Relaxed crystal structures

LiMnP (Pnma), relaxed in HSE06:
{"group": "Pnma", "cell": {"a": 6.627, "b": 3.989, "c": 7.296}, "sites": [["Li", "4c", 0.0249, 0.25, 0.1644], ["Mn", "4c", 0.142, 0.25, 0.571], ["P", "4c", 0.2682, 0.25, 0.8883]]}

LiMnP (P4/nmm), relaxed in r2SCAN:
{"group": "P4/nmm", "origin": 2, "cell": {"a": 3.9, "c": 6.227}, "sites": [["Li", "2c", 0.25, 0.25, 0.3584], ["Mn", "2a", 0.75, 0.25, 0], ["P", "2c", 0.25, 0.25, 0.7697]]}

CaCrP (Pnma), relaxed in r2SCAN:
{"group": "Pnma", "cell": {"a": 7.024, "b": 4.115, "c": 7.917}, "sites": [["Ca", "4c", 0.0282, 0.25, 0.1757], ["Cr", "4c", 0.1222, 0.25, 0.5544], ["P", "4c", 0.2707, 0.25, 0.8758]]}

LiFeP (Pnma), relaxed in r2SCAN:
{"group": "Pnma", "cell": {"a": 6.536, "b": 3.587, "c": 6.767}, "sites": [["Li", "4c", 0.0258, 0.25, 0.1616], ["Fe", "4c", 0.1273, 0.25, 0.5576], ["P", "4c", 0.2743, 0.25, 0.8651]]}
